Relaxed point defects in YMoN3 (C2/c)

Each is one defect in a periodic cell, named by the atoms that it adds and removes. Nearby atoms may have rearranged, and its site needn't be the most stable one. Unless it was free, the lattice is the bulk crystal's, which may come from another functional.

Mo in place of one Y atom (Mo17N48Y15, charge +3), loosely relaxed in r2SCAN:
80
Lattice="-10.9265 0 -0.0175 -2.2058 9.3969 5.7953 2.2058 9.3969 -5.7953" pbc="T T T"
N -4.971 9.365 -5.531
N -7.962 8.555 -4.831
Mo -1.442 8.596 -4.468
Y -3.815 11.203 -4.359
Mo -6.176 8.594 -4.251
Mo -9.28 10.304 -4.33
N 0.228 11.52 -4.022
N 0.353 8.562 -3.886
N -5.599 6.995 -3.85
N -2.65 9.366 -3.192
N -0.598 4.735 -2.595
N -5.88 9.475 -2.6
N -0.551 13.942 -2.635
N -8.907 10.355 -2.337
N -3.518 5.778 -2.036
N -8.762 7.044 -2.014
N -3.237 11.812 -2.048
N -3.457 15.12 -2.028
Mo -8.077 5.49 -1.559
Y -4.93 3.88 -1.487
Y 0.539 8.57 -1.491
Mo -2.563 10.273 -1.539
Y -10.231 12.183 -1.517
Mo -8.022 14.999 -1.544
Y 0.397 2.778 -1.402
Mo -1.809 5.599 -1.383
Y -4.925 7.543 -1.417
Mo -7.189 10.24 -1.45
Y -4.894 13.284 -1.444
Mo -1.752 14.89 -1.365
N -6.645 11.82 -0.958
N -6.589 2.415 -0.877
N -6.371 5.719 -0.897
N -1.158 7.162 -0.923
N -0.825 10.493 -0.939
N -6.31 15.176 -0.892
N -1.061 16.44 -0.91
N -9.28 4.549 -0.291
N -9.232 14.13 -0.329
N -3.769 9.456 -0.248
N -7.12 9.359 0.187
N -1.699 4.711 0.304
N -1.682 14.049 0.302
N -10.057 8.372 0.834
N -9.731 11.648 0.795
N -4.527 3.605 0.879
N -4.345 6.984 0.889
N -4.613 13.058 0.873
N -4.229 16.396 0.924
N -10.058 2.128 1.092
Mo -9.126 13.22 1.317
Mo -9.208 3.761 1.387
Y -6.019 5.524 1.434
Y -0.552 6.612 1.446
Mo -3.685 8.541 1.389
Y -0.553 10.264 1.443
Y -6.007 11.262 1.441
Y -6.017 14.967 1.432
Y -11.471 15.997 1.425
Mo -2.833 3.768 1.481
Mo -8.343 8.543 1.484
Mo -2.905 13.225 1.552
N -7.509 3.602 1.991
N -7.689 6.986 1.984
N -1.971 8.371 2.037
N -7.417 13.054 1.991
N -2.3 11.653 2.067
N -10.34 4.708 2.572
N -10.347 14.045 2.569
N -4.9 9.362 2.684
N -8.262 9.457 3.119
N -10.881 7.164 3.793
N -11.203 10.497 3.802
N -5.379 11.83 3.823
Y -7.104 7.548 4.291
Mo -4.828 10.248 4.325
Y -12.582 8.589 4.372
Mo -9.47 10.275 4.409
N -3.126 10.36 5.186
N -6.144 9.474 5.479

Mo in place of one Y atom (Mo17N48Y15, charge +2, atomic moments summing to 0.9 μB), loosely relaxed in r2SCAN:
80
Lattice="-10.9265 0 -0.0175 -2.2058 9.3969 5.7953 2.2058 9.3969 -5.7953" pbc="T T T"
N -4.972 9.367 -5.528
N -7.963 8.543 -4.832
Mo -1.446 8.579 -4.472
Y -3.815 11.208 -4.356
Mo -9.283 10.276 -4.328
Mo -6.18 8.593 -4.248
N 0.232 11.537 -4.014
N 0.332 8.521 -3.884
N -5.595 6.994 -3.847
N -2.65 9.369 -3.191
N -0.602 4.736 -2.595
N -5.889 9.469 -2.601
N -0.552 13.936 -2.62
N -8.902 10.361 -2.281
N -3.521 5.782 -2.034
N -8.768 7.043 -2.013
N -3.24 11.814 -2.043
N -3.456 15.118 -2.031
Mo -8.082 5.489 -1.552
Y -4.92 3.877 -1.481
Y 0.546 8.588 -1.502
Mo -2.565 10.274 -1.54
Y -10.221 12.184 -1.518
Y -4.903 13.282 -1.451
Mo -8.026 15.004 -1.547
Y 0.418 2.791 -1.405
Mo -1.809 5.603 -1.379
Y -4.935 7.54 -1.416
Mo -7.195 10.255 -1.446
Mo -1.748 14.884 -1.368
N -6.582 2.413 -0.878
N -6.369 5.716 -0.895
N -1.154 7.165 -0.923
N -0.831 10.497 -0.935
N -6.642 11.832 -0.94
N -6.311 15.177 -0.894
N -1.051 16.433 -0.916
N -9.278 4.555 -0.307
N -3.773 9.449 -0.255
N -9.232 14.133 -0.326
N -7.122 9.363 0.201
N -1.694 4.723 0.307
N -1.685 14.051 0.306
N -10.055 8.375 0.833
N -9.74 11.651 0.802
N -4.524 3.597 0.881
N -4.346 6.978 0.888
N -4.614 13.057 0.872
N -4.245 16.38 0.918
N -10.047 2.158 1.09
Mo -9.132 13.224 1.32
Mo -9.208 3.757 1.391
Y -6.022 5.512 1.431
Y -11.473 6.617 1.429
Mo -3.688 8.538 1.384
Y -0.552 10.261 1.44
Y -6.014 11.261 1.441
Y -6.022 14.962 1.432
Y -0.549 15.992 1.445
Mo -2.823 3.762 1.483
Mo -8.34 8.543 1.484
Mo -2.907 13.226 1.553
N -7.497 3.594 1.991
N -7.685 6.983 1.982
N -1.973 8.372 2.034
N -7.423 13.055 1.998
N -2.291 11.656 2.057
N -10.351 4.719 2.575
N -10.35 14.046 2.567
N -4.902 9.362 2.665
N -8.254 9.454 3.123
N -10.888 7.171 3.794
N -11.191 10.496 3.793
N -5.384 11.835 3.816
Y -7.099 7.542 4.289
Mo -4.82 10.251 4.313
Y -12.591 8.605 4.371
Mo -9.463 10.272 4.409
N -3.126 10.379 5.137
N -6.126 9.457 5.473

Hf in place of one Y atom (HfMo16N48Y15, charge +1), loosely relaxed in r2SCAN:
80
Lattice="-10.9265 0 -0.0175 -2.2058 9.3969 5.7953 2.2058 9.3969 -5.7953" pbc="T T T"
N -4.904 9.349 -5.544
N -7.838 8.346 -4.956
Mo -1.491 8.53 -4.433
Y 1.654 10.21 -4.351
Y -3.811 11.253 -4.359
Mo -6.127 8.531 -4.287
N -5.49 6.971 -3.784
N 0.22 8.343 -3.764
N 0.01 11.702 -3.799
N -2.713 9.351 -3.178
N -6.021 9.448 -2.651
N -0.59 4.7 -2.537
N -0.614 14.077 -2.544
N -3.441 5.774 -1.98
N -8.668 7.127 -2.038
N -8.956 10.439 -2.035
N -3.235 11.816 -2.018
N -3.514 15.132 -2.015
Mo -8.01 5.558 -1.596
Mo -8.078 14.998 -1.642
Y -10.343 2.805 -1.475
Y -4.902 3.87 -1.465
Y -4.933 7.541 -1.463
Y -10.352 8.568 -1.47
Mo -2.598 10.253 -1.534
Y -4.924 13.266 -1.453
Mo -7.243 10.259 -1.386
Y 0.524 12.202 -1.448
Mo -1.75 5.604 -1.276
Mo -1.817 14.956 -1.323
N -6.591 2.421 -0.903
N -6.314 5.734 -0.906
N -0.88 10.421 -0.878
N -6.609 11.821 -0.89
N -6.386 15.168 -0.941
N -1.154 16.524 -0.886
N -1.072 7.158 -0.759
N -9.216 4.687 -0.371
N -9.239 14.101 -0.38
N -3.812 9.414 -0.276
N -7.143 9.336 0.252
N -1.698 14.091 0.343
N -1.619 4.856 0.45
N -9.832 2.304 0.875
N -4.569 3.648 0.872
N -4.375 6.972 0.87
N -10.094 8.208 0.914
N -9.791 11.653 0.862
N -4.6 13.048 0.888
N -4.337 16.367 0.863
Mo -9.157 3.865 1.3
Mo -9.13 13.227 1.298
Y -6.016 5.477 1.437
Mo -3.691 8.495 1.354
Y -0.55 10.211 1.445
Y -6.017 11.25 1.437
Y -6.016 14.927 1.437
Y -0.55 15.973 1.444
Hf -0.553 6.691 1.45
Mo -8.338 8.498 1.518
Mo -2.875 3.867 1.576
Mo -2.901 13.228 1.579
N -7.462 3.648 2.004
N -7.659 6.972 2.004
N -1.935 8.21 1.957
N -2.238 11.654 2.01
N -7.432 13.049 1.988
N -10.414 4.85 2.429
N -10.336 14.084 2.536
N -4.885 9.338 2.618
N -8.216 9.418 3.146
N -10.956 7.157 3.628
N -11.149 10.421 3.751
N -5.423 11.821 3.764
Y -7.103 7.541 4.338
Y -1.676 8.568 4.341
Mo -4.787 10.259 4.256
Mo -9.431 10.255 4.404
N -3.073 10.44 4.905
N -6.007 9.443 5.52

Hf in place of one Y atom (HfMo16N48Y15, charge +1), relaxed in HSE06:
80
Lattice="-10.9265 0 -0.0175 -2.2058 9.3969 5.7953 2.2058 9.3969 -5.7953" pbc="T T T"
N -4.978 9.408 -5.495
N -7.916 8.48 -4.867
Mo -1.454 8.577 -4.48
Hf 1.653 10.2 -4.353
Y -3.811 11.256 -4.36
Mo -6.164 8.577 -4.24
N 0.299 8.479 -3.855
N 0.115 11.633 -3.921
N -5.531 7.014 -3.843
N -2.64 9.411 -3.226
N -0.613 4.692 -2.579
N -5.978 9.409 -2.579
N -0.586 13.986 -2.594
N -8.924 10.398 -2.195
N -3.503 5.763 -2.025
N -8.754 7.046 -2.009
N -3.25 11.791 -2.008
N -3.465 15.122 -2.022
Mo -8.06 5.512 -1.573
Mo -2.563 10.262 -1.561
Mo -8.026 14.979 -1.567
Y -4.917 3.877 -1.467
Y 0.556 8.582 -1.468
Y -10.298 12.193 -1.514
Y -4.911 13.275 -1.456
Y 0.475 2.797 -1.41
Mo -1.801 5.581 -1.356
Y -4.927 7.519 -1.436
Mo -7.236 10.255 -1.404
Mo -1.768 14.909 -1.351
N -6.577 2.394 -0.915
N -6.363 5.726 -0.902
N -1.123 7.124 -0.93
N -0.855 10.466 -0.916
N -6.609 11.802 -0.941
N -6.325 15.16 -0.898
N -1.072 16.444 -0.919
N -9.242 4.592 -0.327
N -3.755 9.396 -0.304
N -9.216 14.093 -0.341
N -1.709 4.738 0.312
N -7.169 9.411 0.252
N -1.704 14.096 0.323
N -9.775 11.678 0.845
N -4.556 3.618 0.878
N -4.361 7.004 0.902
N -10.052 8.36 0.856
N -4.598 13.054 0.88
N -4.295 16.412 0.921
N -9.939 2.237 0.996
Mo -3.677 8.541 1.35
Mo -9.131 13.227 1.31
Mo -9.178 3.789 1.35
Y -6.016 5.507 1.435
Y -0.551 6.597 1.444
Y -0.552 10.246 1.443
Y -6.016 11.28 1.436
Y -6.016 14.937 1.436
Y -0.55 15.989 1.444
Mo -2.854 3.789 1.523
Mo -8.352 8.541 1.52
Mo -2.901 13.229 1.562
N -7.475 3.619 1.994
N -7.67 7.004 1.969
N -1.977 8.36 2.013
N -2.255 11.68 2.023
N -7.433 13.055 1.991
N -10.324 4.736 2.561
N -4.86 9.411 2.616
N -10.328 14.089 2.552
N -8.277 9.398 3.173
N -10.907 7.125 3.8
N -11.176 10.465 3.785
N -5.426 11.802 3.812
Y -7.107 7.518 4.307
Mo -4.797 10.255 4.272
Y -1.662 8.583 4.355
Mo -9.468 10.262 4.431
N -3.109 10.4 5.063
N -6.053 9.406 5.448

Hf in place of one Y atom (HfMo16N48Y15, atomic moments summing to 0.9 μB), loosely relaxed in HSE06:
80
Lattice="-10.9265 0 -0.0175 -2.2058 9.3969 5.7953 2.2058 9.3969 -5.7953" pbc="T T T"
N -4.97 9.411 -5.496
N -7.913 8.484 -4.875
Mo -1.449 8.58 -4.479
Hf 1.655 10.21 -4.355
Y -3.808 11.27 -4.363
Mo -6.162 8.579 -4.248
N -5.535 7.012 -3.853
N 0.302 8.481 -3.851
N 0.142 11.646 -3.928
N -2.639 9.419 -3.236
N -0.625 4.678 -2.572
N -5.974 9.408 -2.582
N -0.593 13.982 -2.572
N -8.909 10.396 -2.194
N -3.511 5.771 -2.031
N -8.751 7.055 -2.015
N -3.248 11.791 -2.006
N -3.462 15.123 -2.023
Mo -8.06 5.51 -1.586
Mo -2.56 10.259 -1.565
Mo -8.021 14.99 -1.574
Y -4.914 3.882 -1.468
Y 0.558 8.58 -1.471
Y -10.288 12.193 -1.521
Y -4.907 13.279 -1.458
Y 0.472 2.797 -1.415
Mo -1.804 5.594 -1.355
Y -4.934 7.509 -1.435
Mo -7.225 10.251 -1.404
Mo -1.763 14.909 -1.34
N -6.574 2.393 -0.921
N -6.361 5.725 -0.904
N -1.1 7.128 -0.917
N -0.851 10.466 -0.924
N -6.599 11.8 -0.94
N -6.315 15.166 -0.899
N -1.065 16.453 -0.919
N -9.231 4.588 -0.354
N -9.203 14.083 -0.353
N -3.757 9.394 -0.313
N -1.724 4.751 0.322
N -7.153 9.403 0.253
N -1.707 14.102 0.334
N -9.779 11.672 0.834
N -4.558 3.618 0.87
N -4.366 7.005 0.899
N -10.043 8.366 0.861
N -4.6 13.051 0.88
N -4.29 16.412 0.923
N -9.958 2.248 0.998
Mo -9.174 3.802 1.341
Mo -3.679 8.544 1.342
Mo -9.127 13.225 1.298
Y -6.013 5.497 1.434
Y -0.549 6.601 1.44
Y -0.549 10.25 1.439
Y -6.016 11.281 1.433
Y -6.013 14.94 1.434
Y -0.548 15.996 1.44
Mo -2.854 3.804 1.527
Mo -8.344 8.543 1.519
Mo -2.901 13.225 1.569
N -7.47 3.618 1.998
N -7.662 7.003 1.969
N -1.98 8.366 2.004
N -2.24 11.673 2.028
N -7.429 13.054 1.987
N -10.307 4.746 2.549
N -10.322 14.093 2.537
N -4.867 9.41 2.604
N -8.265 9.398 3.172
N -10.923 7.13 3.781
N -11.171 10.465 3.787
N -5.431 11.799 3.806
Y -7.097 7.508 4.302
Mo -4.798 10.251 4.266
Y -1.657 8.583 4.353
Mo -9.463 10.258 4.427
N -3.114 10.4 5.054
N -6.047 9.402 5.442
